Ba6In4O10TeSe (I4/mmm)

Ba6In4O10TeSe was derived from Ba3In2O5Se (P4/mmm; itself a constructed crystal) by replacing 50% of the Se by Te in an ordered pattern.

HSE06: hybrid DFT (VASP), gave the structure
r2SCAN: meta-GGA DFT (VASP), relaxed for itself
MACE-MPA-0: machine-learned potential, relaxed for itself

Computing times, on virtual CPUs of a shared Intel Xeon server
Method | k-points | One run
HSE06 (VASP) | 2×2×2 | not given
r2SCAN (VASP) | 4×4×4 | not given
revTPSS (VASP) | 4×4×4 | not given
TASK (GPAW) | 4×4×4 | 36 min on 8 CPUs
r2SCAN0 (VASP) | 2×2×2 | not given
MACE-MPA-0 | n/a | under 1 s on 1 CPU
One run is the wall time to compute the 22-atom cell from scratch, at fixed geometry with those k-points, plus any analysis of its bands, orbitals and charges, which differs between methods. Semilocal runs correct the energies, forces and stresses of HSE06 (VASP) for a coarse k-mesh, and a single run's time leaves them out.

Spin-orbit coupling is left out of the properties listed below, though the crystal holds Te. The HSE06 k-mesh is coarse, which can put its gap about 0.1 eV off.

data_Ba6In4O10TeSe
_symmetry_space_group_name_H-M 'I4/mmm'
_symmetry_Int_Tables_number 139
_cell_length_a 5.989
_cell_length_b 5.989
_cell_length_c 23.715
_cell_angle_alpha 90
_cell_angle_beta 90
_cell_angle_gamma 90
loop_
_atom_site_label
_atom_site_fract_x
_atom_site_fract_y
_atom_site_fract_z
O1 0 0 0.2501
O2 0.2498 0.2498 0.1509
Te1 0 0 0.5
Se1 0 0 0
In1 0 0 0.3374
In2 0 0 0.1628
Ba1 0 0.5 0.25
Ba2 0 0.5 0.08

Band gap (eV): HSE06 gives 1.06, r2SCAN gives 0.56
Formation energy (eV/atom): HSE06 gives −2.157, r2SCAN gives −2.342, MACE-MPA-0 gives −2.121
Volume per atom (Å³): HSE06 gives 19.33, r2SCAN gives 19.44, MACE-MPA-0 gives 20.06
Harmonic-mean electron mass (m_e): r2SCAN gives 0.207

In HSE06 the gap is direct in this ordered cell; the valence edge is mainly Te p and Se p; the conduction edge is mainly In s. r2SCAN0 typically makes a semiconductor's gap 0.7 eV too wide. The hybrid r2SCAN0 in the program VASP disagrees on the band gap, giving 2.07 eV. PBEsol in the program VASP disagrees on the band gap, giving 0.06 eV.

At 0 K, MACE-MPA-0 finds it unstable, with imaginary vibration at the zone centre (down to 68i cm⁻¹). Its HSE06 energy of mixing from Ba3In2O5Se and Ba3In2O5Te in the P4/mmm structure is +3 meV/atom.